Relaxed structures from a DFT study of an ordered monolayer of the thiol C8H18S (R-SH → RS* + H*, R = octyl, H* on a surface anion) on bare rutile TiO2(110)

They can include metastable forms, forms that only their symmetry keeps from distorting, and reference structures, such as a clean host or a free molecule. Many lattices were held, and may come from another functional. Learned potentials proposed many of the starting structures, and made any amorphous part.

A slab (16 C, 40 H, 26 O, 2 S and 12 Ti atoms), relaxed in rev-vdW-DF2 with the first 18 atoms held:
96
Lattice="4.7614 3.4867 0 -3.8299 5.23 0 0 0 42" pbc="T T F"
H -3.136 5.734 1
H -0.756 7.477 1
H -0.01 4.998 1.433
H 2.371 6.741 1.433
O -1.346 6.812 1.391
O 1.035 8.555 1.391
O -1.915 2.615 2.001
O 0.466 4.358 2.001
Ti 0 0 3.27
Ti 2.381 1.743 3.27
O 0.441 1.895 3.27
Ti -0.725 3.487 3.27
O 2.821 3.639 3.27
O -1.89 5.078 3.27
Ti 1.656 5.23 3.27
O 0.491 6.821 3.27
O -1.915 2.615 4.538
O 0.466 4.358 4.538
O -3.795 5.212 5.3
O -1.417 6.95 5.312
O 0.049 2.447 6.544
O 2.424 4.186 6.544
Ti -2.597 6.092 6.483
Ti 0.495 4.338 6.56
O -1.45 4.498 6.586
O 0.92 6.234 6.583
Ti -0.154 7.881 6.583
Ti -1.888 2.595 6.695
O 2.383 1.758 7.854
O -3.819 5.215 7.87
O -1.869 2.56 8.578
O 0.512 4.308 8.56
Ti -1.437 6.952 9.641
Ti -0.638 3.485 9.918
O -1.84 5.093 9.929
Ti 1.634 5.157 9.945
O 0.472 6.777 9.903
O 0.491 1.866 9.996
O 2.85 3.582 10.027
Ti 0.96 8.669 9.989
O 0.477 4.344 11.105
O -1.933 2.648 11.186
H -2.349 3.301 11.84
H -0.575 6.775 12.305
S -3.591 4.982 12.357
H 2.69 3.087 13.028
C -0.304 7.596 12.999
H -0.017 2.586 13.083
S -0.508 3.337 14.097
H 0.631 6.125 14.278
C -0.007 7.021 14.386
H 2.724 4.976 14.471
H -1.862 5.927 14.623
C -1.206 1.937 15.043
H 0.586 7.758 14.96
H -0.418 1.177 15.16
H 1.922 2.358 15.232
C -1.273 6.684 15.173
H 2.291 6.668 16.283
C -1.692 2.406 16.408
H -0.406 5.231 16.526
C -0.967 6.183 16.583
H 1.662 4.278 16.725
H -0.854 2.889 16.947
H -2.902 5.282 16.932
H -0.294 6.906 17.088
H 3.291 3.953 17.334
C 2.52 4.741 17.25
C -2.22 5.995 17.436
H 1.062 1.725 17.489
H 1.31 5.955 18.572
C 2.098 5.182 18.65
H -1.392 4.535 18.802
C -1.935 5.498 18.852
H 0.715 3.568 19.055
H 2.957 5.672 19.148
H 0.88 8.112 19.176
H -1.25 6.207 19.359
C 1.599 4.038 19.53
H 2.373 3.249 19.578
H 0.096 1.061 19.744
C -3.198 5.325 19.694
C 1.24 4.479 20.947
H 0.463 5.267 20.903
H -2.411 3.838 21.081
C -2.92 4.815 21.107
H -0.11 2.842 21.36
H 2.126 4.951 21.417
H -2.27 5.515 21.658
H 0.912 8.18 21.688
C 0.756 3.338 21.839
H 1.549 2.569 21.901
C 0.373 3.798 23.244
H -0.448 4.534 23.208
H 1.227 4.279 23.748
H 0.042 2.957 23.873

A slab (16 C, 40 H, 26 O, 2 S and 12 Ti atoms), relaxed in rev-vdW-DF2 with the first 18 atoms held:
96
Lattice="-6.2106 3.4867 0 -4.7614 -3.4867 0 0 0 42" pbc="T T F"
H -10.278 0.504 1
H -7.898 2.247 1
H -7.152 -0.232 1.433
H -4.771 1.511 1.433
O -8.488 1.582 1.391
O -6.107 3.325 1.391
O -6.676 -0.872 2.001
O -4.296 0.872 2.001
Ti -2.381 -1.743 3.27
O -4.321 -1.591 3.27
O -9.032 -0.152 3.27
Ti -5.486 0 3.27
Ti 0 0 3.27
O -1.94 0.152 3.27
O -6.651 1.591 3.27
Ti -3.105 1.743 3.27
O -6.676 -0.872 4.538
O -4.296 0.872 4.538
O -8.575 1.738 5.312
O -6.197 3.478 5.304
Ti -7.404 2.594 6.474
O -4.715 -1.027 6.564
O -8.603 -0.726 6.567
O -2.346 0.71 6.572
Ti -9.852 0.797 6.61
Ti -4.276 0.847 6.56
O -6.22 1.02 6.561
Ti -6.675 -0.864 6.672
O -10.95 -0.002 7.882
O -8.563 1.728 7.858
O -6.664 -0.845 8.57
O -4.303 0.873 8.557
Ti -8.566 1.732 9.646
Ti -5.422 0.052 9.95
O -1.947 0.124 9.925
Ti -3.138 1.734 9.878
O -4.26 -1.583 9.98
O -8.986 -0.119 9.955
Ti -4.773 -3.464 10.051
O -6.678 1.601 10.06
O -4.274 0.889 11.083
O -6.63 -0.933 11.197
H -6.172 -1.581 11.825
S -4.782 -3.135 12.407
H -3.889 1.751 12.771
H -2.018 -0.939 12.85
H -6.756 1.535 12.894
C -7.186 2.499 13.219
H -5.36 0.205 14.116
S -3.517 1.775 14.071
H -3.803 -0.645 14.194
C -4.355 0.232 14.567
C -7.141 2.643 14.745
H -1.447 0.089 15.03
H -8.79 1.26 15.045
H -6.085 2.75 15.057
H -7.206 0.526 15.154
C -7.77 1.43 15.438
C -4.433 0.232 16.087
H -6.061 -1.181 16.253
H -4.464 -1.915 16.359
H -5.008 1.115 16.417
H -3.415 0.37 16.5
C -5.049 -1.033 16.674
C -7.826 1.507 16.967
H -9.433 0.07 17.174
H -2.202 -1.1 17.283
H -7.827 -0.636 17.281
H -6.808 1.67 17.37
C -8.423 0.241 17.593
C -5.118 -0.969 18.198
H -6.745 -2.369 18.438
H -5.148 -3.103 18.525
H -5.699 -0.078 18.499
H -4.099 -0.807 18.6
C -5.724 -2.214 18.838
C -8.509 0.274 19.12
H -5.377 2.35 19.307
H -9.097 1.152 19.441
H -3.782 1.614 19.386
H -7.497 0.425 19.545
C -9.122 -0.994 19.72
C -5.78 -2.151 20.365
H -2.692 -0.01 20.607
H -6.332 -1.244 20.674
H -1.118 -0.802 20.66
H -4.755 -2.022 20.762
C -1.662 0.099 20.997
C -9.191 -0.972 21.246
H -9.796 -0.127 21.606
H -4.874 1.588 21.647
H -8.188 -0.863 21.688
C -1.698 0.132 22.524
H -2.165 -0.778 22.933
H -0.682 0.204 22.946
H -2.272 0.997 22.893

A slab (16 C, 40 H, 26 O, 2 S and 12 Ti atoms), relaxed in rev-vdW-DF2 with the first 18 atoms held:
96
Lattice="4.7614 3.4867 0 -3.8299 5.23 0 0 0 42" pbc="T T F"
H -3.136 5.734 1
H -0.756 7.477 1
H -0.01 4.998 1.433
H 2.371 6.741 1.433
O -1.346 6.812 1.391
O 1.035 8.555 1.391
O -1.915 2.615 2.001
O 0.466 4.358 2.001
Ti 0 0 3.27
Ti 2.381 1.743 3.27
O 0.441 1.895 3.27
Ti -0.725 3.487 3.27
O 2.821 3.639 3.27
O -1.89 5.078 3.27
Ti 1.656 5.23 3.27
O 0.491 6.821 3.27
O -1.915 2.615 4.538
O 0.466 4.358 4.538
O -3.802 5.224 5.299
O -1.424 6.965 5.305
Ti -2.596 6.109 6.469
O 0.043 2.456 6.56
O 2.414 4.193 6.561
Ti 0.484 4.351 6.555
O -1.459 4.503 6.575
O 0.917 6.242 6.574
Ti -0.151 7.9 6.598
Ti -1.895 2.606 6.699
O -1.434 6.972 7.841
O -3.819 5.223 7.873
O 0.47 4.34 8.565
O 2.863 6.077 8.589
Ti -1.436 6.957 9.63
O 0.488 1.887 9.944
Ti 1.604 5.173 9.9
Ti -0.667 3.507 9.964
O 2.82 3.585 9.981
O -1.864 5.102 9.951
Ti -3.819 5.224 10.012
O 0.461 6.803 9.956
O 0.482 4.343 11.116
O 2.835 6.101 11.161
H 2.573 6.106 12.132
H 1.7 1.822 12.226
S -3.77 5.264 12.398
H -1.413 5.539 12.863
C -2.292 6.206 12.924
H 3.078 4.618 13.809
S 1.977 5.399 14.034
C 1.342 1.53 14.342
H 0.769 2.473 14.282
H 3.301 2.445 14.538
H -1.126 3.607 14.527
H 0.717 0.826 14.922
C -1.984 3.182 15.075
C -1.187 6.995 15.11
H -2.745 3.975 15.152
H -0.637 6.038 15.191
H -0.816 1.898 16.365
H 1.876 3.309 16.411
C 2.386 2.331 16.506
C -1.572 2.698 16.46
H -0.142 4.286 16.816
H 0.52 8.409 16.83
H 1.68 1.665 17.043
H 2.315 5.73 16.961
C -1.017 3.834 17.322
C -0.18 7.723 17.348
H -1.775 4.636 17.4
H 0.341 6.749 17.416
H 0.164 2.596 18.646
C -0.617 3.377 18.724
H 2.861 3.995 18.696
C 3.381 3.019 18.758
H 0.767 4.986 19.14
H -3.248 5.605 19.082
H -1.486 2.891 19.209
H 2.681 2.334 19.276
C -0.112 4.508 19.617
H 1.339 7.427 19.645
C 0.819 8.402 19.598
H -0.888 5.296 19.684
H 1.035 3.255 20.958
C 4.381 3.678 21.014
C 0.265 4.048 21.024
H 3.89 4.664 20.997
H 1.634 5.672 21.428
H -0.617 3.577 21.503
H 3.72 2.986 21.56
H -3.278 5.521 21.595
C 0.774 5.176 21.92
H -0.012 5.949 22.007
H 1.994 3.953 23.25
C 1.183 4.698 23.311
H 0.335 4.223 23.831
H 1.538 5.529 23.94

A slab (16 C, 42 H, 39 O, 2 S and 18 Ti atoms), relaxed in rev-vdW-DF2 with the first 27 atoms held:
117
Lattice="-8.5913 1.7433 0 1.4492 -6.9734 0 0 0 42" pbc="T T F"
H -6.449 -4.726 1
H -4.068 -2.983 1
H -1.687 -1.239 1
H -3.322 -5.462 1.433
H -0.941 -3.719 1.433
O -4.658 -3.648 1.391
O -2.277 -1.905 1.391
H -7.152 -0.232 1.433
O -8.488 1.582 1.391
O -0.466 -4.358 2.001
O -6.676 -0.872 2.001
O -4.296 0.872 2.001
O -5.202 -5.382 3.27
Ti -1.656 -5.23 3.27
O -2.821 -3.639 3.27
Ti -4.761 -3.487 3.27
Ti 0.725 -3.487 3.27
O -6.701 -3.335 3.27
O -0.441 -1.895 3.27
Ti -2.381 -1.743 3.27
O -4.321 -1.591 3.27
Ti -5.486 0 3.27
Ti 0 0 3.27
O -1.94 0.152 3.27
O -0.466 -4.358 4.538
O -6.676 -0.872 4.538
O -4.296 0.872 4.538
O -4.732 -3.52 5.295
O -2.327 -1.749 5.312
O -8.58 1.703 5.321
Ti -3.528 -2.612 6.409
Ti -5.973 -4.423 6.52
O -7.096 -2.79 6.524
O -4.706 -1.046 6.524
O -0.882 -6.274 6.554
Ti -0.444 -4.373 6.609
O -2.389 -4.219 6.582
O -0.009 -2.48 6.603
Ti -4.27 0.853 6.609
O -6.212 1.012 6.588
Ti -6.646 -0.908 6.681
Ti -1.129 -0.865 6.659
O -4.762 -3.457 7.815
O -7.117 -5.219 7.885
O -2.38 -1.764 7.894
O -4.241 0.788 8.545
O -0.403 -4.401 8.561
O -6.616 -0.952 8.564
Ti -4.727 -3.524 9.587
Ti -2.349 -1.782 9.761
O -5.138 -5.388 9.865
O -2.83 -3.693 9.857
Ti 0.699 -3.589 9.92
Ti -5.381 0.001 9.899
Ti -1.625 -5.279 9.999
O -6.624 -3.373 10.033
O -0.405 -1.915 9.959
O -4.284 -1.672 10.021
O -1.914 0.071 9.986
Ti -8.537 1.706 10.055
O -0.45 -4.375 11.109
O -4.297 0.859 11.103
O -6.665 -0.85 11.195
H -7.094 -0.185 11.807
H -5.948 -3.201 12.337
H -2.946 -3.482 12.373
S -8.386 1.544 12.433
S -2.263 -2.316 12.501
H -4.419 -1.222 12.645
H -1.231 -6.426 13.114
C -6.272 -3.871 13.15
H 0.377 -4.717 13.364
C -3.597 -1.394 13.355
H -5.39 -4.146 13.755
H -6.519 -1.184 13.851
C -3.079 -0.083 13.925
C -7.34 -3.181 14.004
H -5.002 0.902 13.963
H -3.954 -2.052 14.163
H -1.872 -4.329 14.587
C -6.859 -1.875 14.643
H -2.236 -0.288 14.611
C -4.185 0.661 14.672
H 0.915 -5.622 14.792
H -0.227 -2.732 14.835
H -5.976 -2.075 15.28
H -7.149 0.81 15.311
C -2.246 -5.034 15.351
H -4.625 -0.009 15.434
C -7.942 -1.188 15.48
H -4.219 -4.18 15.575
H -1.375 -5.274 15.991
H -2.568 -2.339 16.055
C -7.48 0.123 16.113
C -3.323 -4.362 16.201
H 0.306 -3.622 16.273
H -0.857 -0.75 16.338
H -6.304 -4.165 16.713
H -6.588 -0.065 16.744
C -2.891 -3.046 16.844
H -3.652 -5.065 16.988
C 0.043 -0.923 16.958
H -4.898 -2.274 17.079
C -6.624 -4.823 17.541
H -1.996 -3.22 17.472
H -3.315 -0.33 17.466
C -3.986 -2.394 17.693
H 0.01 -5.632 17.808
H -0.278 -1.594 17.778
H -5.718 -5.001 18.15
C -3.583 -1.038 18.268
C 0.925 -5.839 18.388
H -4.266 -3.078 18.514
H -7.279 -3.131 18.756
H -2.708 -1.129 18.931
H -4.402 -0.587 18.853
H 0.63 -6.439 19.265

A slab (16 C, 42 H, 39 O, 2 S and 18 Ti atoms), relaxed in rev-vdW-DF2 with the first 27 atoms held:
117
Lattice="7.142 5.2301 0 -3.8299 5.23 0 0 0 42" pbc="T T F"
H -3.136 5.734 1
H -0.756 7.477 1
H 1.625 9.221 1
H -0.01 4.998 1.433
H 2.371 6.741 1.433
O -1.346 6.812 1.391
H 4.751 8.485 1.433
O 1.035 8.555 1.391
O 3.415 10.299 1.391
O -1.915 2.615 2.001
O 0.466 4.358 2.001
O 2.846 6.102 2.001
Ti 0 0 3.27
Ti 2.381 1.743 3.27
O 0.441 1.895 3.27
Ti -0.725 3.487 3.27
Ti 4.761 3.487 3.27
O 2.821 3.639 3.27
O -1.89 5.078 3.27
Ti 1.656 5.23 3.27
O 5.202 5.382 3.27
O 0.491 6.821 3.27
Ti 4.037 6.973 3.27
O 2.871 8.565 3.27
O -1.915 2.615 4.538
O 0.466 4.358 4.538
O 2.846 6.102 4.538
O -1.433 6.97 5.292
O 0.967 8.727 5.305
O 3.309 10.443 5.308
Ti -0.199 7.879 6.448
Ti -2.677 6.054 6.478
O 0.037 2.459 6.556
Ti -1.905 2.612 6.591
O 2.42 4.206 6.56
Ti 0.479 4.349 6.607
O -1.457 4.504 6.55
O 4.793 5.947 6.572
Ti 2.848 6.106 6.58
O 0.917 6.245 6.552
O 3.301 7.992 6.558
Ti 2.143 9.596 6.729
O -1.427 6.962 7.814
O -3.791 5.232 7.878
O 0.936 8.694 7.881
O -1.922 2.63 8.561
O 0.47 4.355 8.556
O 2.832 6.142 8.56
Ti 2.385 1.754 9.582
O 2.79 3.615 9.848
Ti 4.05 6.957 9.752
O 0.488 1.894 9.929
Ti -0.666 3.54 9.937
Ti 4.758 3.496 9.94
O -1.843 5.085 9.901
O 5.218 5.389 9.885
Ti 1.609 5.208 9.953
O 0.475 6.832 9.958
O 2.901 8.582 10.031
Ti -3.784 5.226 10.058
O 0.483 4.352 11.114
O 2.901 6.051 11.166
O 5.271 7.778 11.171
H 3.392 5.366 11.749
H 5.693 7.147 11.815
H -0.697 6.902 12.094
S 4.434 3.712 12.314
S 0.171 0.393 12.402
H 2.128 3.054 12.654
H 3.368 8.453 12.683
C 3.099 2.546 12.773
H -1.43 3.946 13.385
C 3.548 9.293 13.369
H 1.561 6.76 13.845
H 0.45 5.383 13.859
C -2.269 3.89 14.102
H 4.784 6.949 14.129
H 2.709 9.325 14.082
C -0.51 7.295 14.205
C 0.676 6.343 14.364
H -1.437 6.798 14.547
H -2.128 4.716 14.823
C 4.908 7.783 14.849
H -0.086 2.349 14.933
H 3.464 2.944 14.855
H 2.967 5.247 15.485
H 4.041 7.723 15.536
C -0.941 2.354 15.638
H 1.667 4.059 15.667
H 6.07 5.431 15.79
C 1.01 6.102 15.835
C 2.053 5.015 16.067
H -0.784 3.221 16.309
H 1.361 7.052 16.285
H 0.085 5.835 16.384
C 6.217 6.298 16.463
H 1.233 0.962 16.577
H 4.324 3.887 17.205
H 5.352 6.296 17.156
C 0.365 0.878 17.261
H 3.644 9.18 17.269
H 2.977 2.76 17.391
C 2.414 4.836 17.542
C 3.403 3.698 17.789
H 2.833 5.785 17.936
H 0.474 1.709 17.987
C -3.39 4.772 18.001
H 1.49 4.649 18.125
H -1.213 4.677 18.116
H 2.889 9.914 18.687
C -2.088 4.596 18.783
C 3.76 3.51 19.261
H -2.04 3.615 19.281
H 0.647 7.914 19.402
H -1.982 5.374 19.558
H 4.212 4.424 19.682
H 2.862 3.279 19.859

A slab (16 C, 42 H, 39 O, 2 S and 18 Ti atoms), relaxed in rev-vdW-DF2 with the first 27 atoms held:
117
Lattice="-8.5913 1.7433 0 1.4492 -6.9734 0 0 0 42" pbc="T T F"
H -6.449 -4.726 1
H -4.068 -2.983 1
H -1.687 -1.239 1
H -3.322 -5.462 1.433
H -0.941 -3.719 1.433
O -4.658 -3.648 1.391
O -2.277 -1.905 1.391
H -7.152 -0.232 1.433
O -8.488 1.582 1.391
O -0.466 -4.358 2.001
O -6.676 -0.872 2.001
O -4.296 0.872 2.001
O -5.202 -5.382 3.27
Ti -1.656 -5.23 3.27
O -2.821 -3.639 3.27
Ti -4.761 -3.487 3.27
Ti 0.725 -3.487 3.27
O -6.701 -3.335 3.27
O -0.441 -1.895 3.27
Ti -2.381 -1.743 3.27
O -4.321 -1.591 3.27
Ti -5.486 0 3.27
Ti 0 0 3.27
O -1.94 0.152 3.27
O -0.466 -4.358 4.538
O -6.676 -0.872 4.538
O -4.296 0.872 4.538
O -7.1 -5.231 5.303
O -4.738 -3.503 5.321
O -2.373 -1.771 5.302
Ti -1.171 -0.875 6.389
O -0.878 -6.27 6.546
Ti -0.446 -4.367 6.63
Ti -5.877 -4.332 6.592
O -2.386 -4.211 6.586
O -7.099 -2.784 6.563
Ti -3.591 -2.673 6.583
O -0.013 -2.466 6.567
O -4.718 -1.044 6.558
Ti -6.661 -0.876 6.617
O -6.227 1.012 6.583
Ti -4.269 0.844 6.694
O -4.743 -3.496 7.877
O -2.354 -1.726 7.85
O -0.002 -0.021 7.858
O -0.438 -4.385 8.561
O -6.656 -0.881 8.567
O -4.259 0.822 8.567
Ti -7.134 -5.228 9.649
Ti -2.364 -1.764 9.641
Ti -1.56 -5.213 9.94
O -2.778 -3.619 9.911
Ti -5.523 -0.088 9.924
O -5.227 -5.403 9.982
O -6.696 -3.392 9.976
O -0.453 -1.872 10.007
Ti -7.859 -1.753 10.031
O -4.261 -1.618 10.019
O -1.911 0.109 10.01
Ti -4.731 -3.535 10.089
O -0.476 -4.357 11.119
O -6.638 -0.893 11.122
O -2.86 -6.07 11.19
H -3.291 -5.433 11.835
S -4.578 -3.754 12.43
H -2.614 -2.341 12.507
H -4.136 -1.394 12.519
C -3.629 -2.272 12.95
H -6.72 -2.095 13.006
H -0.387 -2.695 13.261
H -6.878 0.436 13.796
C 0.156 -2.743 14.219
S -7.338 -2.461 14.151
H -2.086 -0.53 14.222
H -8.398 1.153 14.345
C -3.535 -2.129 14.465
H -3.739 0.021 14.502
C -7.704 0.308 14.521
C -2.997 -0.74 14.817
H -2.882 -2.919 14.879
H -4.535 -2.269 14.911
H -0.579 -2.97 15.01
H -4.115 -5.182 15.564
H 0.196 -5.968 15.874
C -7.166 0.389 15.95
H -5.643 -4.421 16.023
H -6.494 -0.471 16.137
C -4.981 -5.28 16.249
H -1.402 -5.371 16.323
C -2.671 -0.551 16.299
C -0.642 -6.138 16.574
H -1.942 -1.323 16.614
H -8.012 0.277 16.658
H -3.579 -0.721 16.91
H -2.949 -3.715 17.344
H -7.277 -2.677 17.419
C -4.5 -5.182 17.698
H -4.511 -3.023 17.799
H -0.246 -3.752 17.903
H -5.257 0.953 17.914
C -0.139 -5.908 17.998
C -3.814 -3.856 18.021
C 0.501 -4.527 18.162
H 0.605 -6.688 18.255
H -5.365 -5.319 18.377
H -0.968 -6.026 18.722
H -1.787 -2.245 19.144
C -3.342 -3.744 19.471
C -7.545 -2.523 19.564
H -3.367 -1.566 19.593
H -7.087 -1.523 19.641
H -2.639 -4.57 19.688
H -6.775 -3.266 19.833
C -2.674 -2.404 19.779
H -4.205 -3.893 20.145
H 0.247 -4.328 20.321
H -2.349 -2.343 20.829

A slab (8 C, 22 H, 26 O, 1 S and 12 Ti atoms), relaxed in rev-vdW-DF2 with the first 18 atoms held:
69
Lattice="-6.2106 3.4867 0 -4.7614 -3.4867 0 0 0 42" pbc="T T F"
H -10.278 0.504 1
H -7.898 2.247 1
H -7.152 -0.232 1.433
H -4.771 1.511 1.433
O -8.488 1.582 1.391
O -6.107 3.325 1.391
O -6.676 -0.872 2.001
O -4.296 0.872 2.001
Ti -2.381 -1.743 3.27
O -4.321 -1.591 3.27
O -9.032 -0.152 3.27
Ti -5.486 0 3.27
Ti 0 0 3.27
O -1.94 0.152 3.27
O -6.651 1.591 3.27
Ti -3.105 1.743 3.27
O -6.676 -0.872 4.538
O -4.296 0.872 4.538
O -8.58 1.739 5.312
O -6.2 3.479 5.304
Ti -7.403 2.593 6.474
O -4.714 -1.025 6.572
O -8.606 -0.723 6.558
O -2.345 0.709 6.574
Ti -9.849 0.807 6.595
Ti -4.274 0.856 6.567
O -6.22 1.025 6.56
Ti -6.675 -0.864 6.688
O -10.952 0.002 7.883
O -8.56 1.718 7.853
O -6.678 -0.842 8.568
O -4.292 0.895 8.561
Ti -8.574 1.729 9.639
O -4.261 -1.578 9.926
Ti -5.415 0.046 9.923
O -1.952 0.114 9.93
Ti -3.152 1.736 9.941
O -8.997 -0.113 10.008
Ti -0.025 0.009 9.996
O -6.668 1.6 10.011
O -4.277 0.871 11.101
O -6.599 -0.944 11.178
H -6.066 -1.582 11.779
H -7.66 0.926 12.331
S -4.866 -3.099 12.371
H -2.389 -0.338 12.746
C -1.416 -0.574 13.214
C -7.387 1.406 13.286
H -8.504 -1.13 13.428
H -6.309 1.2 13.421
H -1.441 -0.148 14.231
H -9.249 1.083 14.334
C -8.138 -0.762 14.406
C -8.195 0.766 14.417
H -7.084 -1.095 14.488
H -4.442 0.169 14.551
H -7.829 1.152 15.389
H -5.261 2.422 15.416
C -4.157 0.565 15.547
C -4.208 2.093 15.524
H -5.239 -2.007 15.652
H -3.113 0.237 15.717
H -6.098 0.26 16.445
H -8.631 -1.003 16.504
C -4.983 -1.587 16.64
C -5.055 -0.06 16.616
H -3.967 -1.936 16.888
H -5.677 -2.018 17.379
H -4.772 0.34 17.608

A slab (8 C, 22 H, 26 O, 1 S and 12 Ti atoms), relaxed in rev-vdW-DF2 with the first 18 atoms held:
69
Lattice="-6.2106 3.4867 0 -4.7614 -3.4867 0 0 0 42" pbc="T T F"
H -10.278 0.504 1
H -7.898 2.247 1
H -7.152 -0.232 1.433
H -4.771 1.511 1.433
O -8.488 1.582 1.391
O -6.107 3.325 1.391
O -6.676 -0.872 2.001
O -4.296 0.872 2.001
Ti -2.381 -1.743 3.27
O -4.321 -1.591 3.27
O -9.032 -0.152 3.27
Ti -5.486 0 3.27
Ti 0 0 3.27
O -1.94 0.152 3.27
O -6.651 1.591 3.27
Ti -3.105 1.743 3.27
O -6.676 -0.872 4.538
O -4.296 0.872 4.538
O -10.963 -0.003 5.304
O -8.581 1.742 5.31
Ti -7.408 2.594 6.471
O -4.716 -1.023 6.579
O -8.608 -0.721 6.557
O -2.347 0.712 6.579
Ti -9.856 0.807 6.603
Ti -4.273 0.86 6.566
O -6.222 1.027 6.556
Ti -6.677 -0.857 6.686
O -10.952 0.001 7.885
O -8.559 1.721 7.853
O -6.685 -0.832 8.571
O -4.298 0.905 8.563
Ti -8.575 1.74 9.639
O -4.267 -1.57 9.926
Ti -5.421 0.051 9.916
O -1.951 0.126 9.925
Ti -3.16 1.744 9.949
Ti -4.783 -3.47 10.009
O -9.002 -0.101 10.017
O -6.68 1.605 10.029
O -4.283 0.876 11.101
O -6.602 -0.94 11.184
H -6.066 -1.591 11.768
S -4.876 -3.114 12.384
H -2.37 -0.519 12.468
H -7.099 0.913 12.567
C -1.496 -0.576 13.142
C -7.342 1.47 13.487
H -5.495 -0.592 13.826
H -8.248 0.988 13.906
H -1.757 -0.01 14.054
H -5.299 1.869 14.067
C -6.184 1.345 14.477
C -5.812 -0.107 14.768
H -4.082 -2.21 15.107
H -6.706 -0.66 15.117
H -3.797 0.293 15.441
H -6.445 1.864 15.42
C -4.692 -0.256 15.798
C -4.316 -1.713 16.068
H -8.721 -0.353 16.296
H -5.195 -2.248 16.481
H -2.262 -1.328 16.607
H -4.99 0.234 16.746
C -3.13 -1.877 17.019
C -8.961 0.147 17.249
H -9.794 -0.41 17.71
H -8.085 0.05 17.91
H -3.363 -1.393 17.985

A slab (8 C, 22 H, 26 O, 1 S and 12 Ti atoms), relaxed in rev-vdW-DF2 with the first 18 atoms held:
69
Lattice="4.7614 3.4867 0 -3.8299 5.23 0 0 0 42" pbc="T T F"
H -3.136 5.734 1
H -0.756 7.477 1
H -0.01 4.998 1.433
H 2.371 6.741 1.433
O -1.346 6.812 1.391
O 1.035 8.555 1.391
O -1.915 2.615 2.001
O 0.466 4.358 2.001
Ti 0 0 3.27
Ti 2.381 1.743 3.27
O 0.441 1.895 3.27
Ti -0.725 3.487 3.27
O 2.821 3.639 3.27
O -1.89 5.078 3.27
Ti 1.656 5.23 3.27
O 0.491 6.821 3.27
O -1.915 2.615 4.538
O 0.466 4.358 4.538
O -3.812 5.213 5.301
O -1.425 6.957 5.312
Ti -0.248 7.819 6.481
O 0.05 2.455 6.554
O 2.422 4.192 6.556
Ti 0.487 4.342 6.561
O -1.452 4.506 6.574
Ti -2.692 6.029 6.585
O 0.919 6.243 6.579
Ti -1.895 2.6 6.696
O 2.385 1.752 7.854
O -3.804 5.225 7.871
O -1.876 2.589 8.578
O 0.496 4.34 8.56
Ti -1.433 6.975 9.64
Ti -0.649 3.518 9.927
O -1.837 5.111 9.921
Ti 1.64 5.165 9.941
O 0.479 1.871 10.013
O 2.829 3.614 9.952
Ti -3.8 5.21 9.992
O 0.462 6.812 9.956
O 0.485 4.355 11.1
O -1.934 2.674 11.2
H -2.408 3.33 11.81
H 1.634 1.591 12.371
S 1.028 8.405 12.365
C 0.96 1.123 13.111
H 0.173 1.861 13.339
H -0.818 4.471 13.394
H -0.098 6.078 13.532
C -0.719 5.34 14.072
H 1.605 3.869 14.356
C -2.085 5.953 14.359
H 1.99 5.528 14.818
H 1.885 1.627 14.979
H -2.686 5.254 14.963
C 1.473 4.611 15.168
H 3.767 3.118 15.439
C -0.01 4.916 15.357
H -0.522 4.03 15.785
H -0.633 1.281 15.949
H -0.114 5.719 16.113
C 3.631 3.834 16.271
C 2.141 4.107 16.446
H 1.632 3.183 16.788
H 1.993 4.85 17.255
H -3.211 4.841 17.365
C 4.309 3.3 17.532
H 0.01 7.589 17.865
H 4.23 4.022 18.361
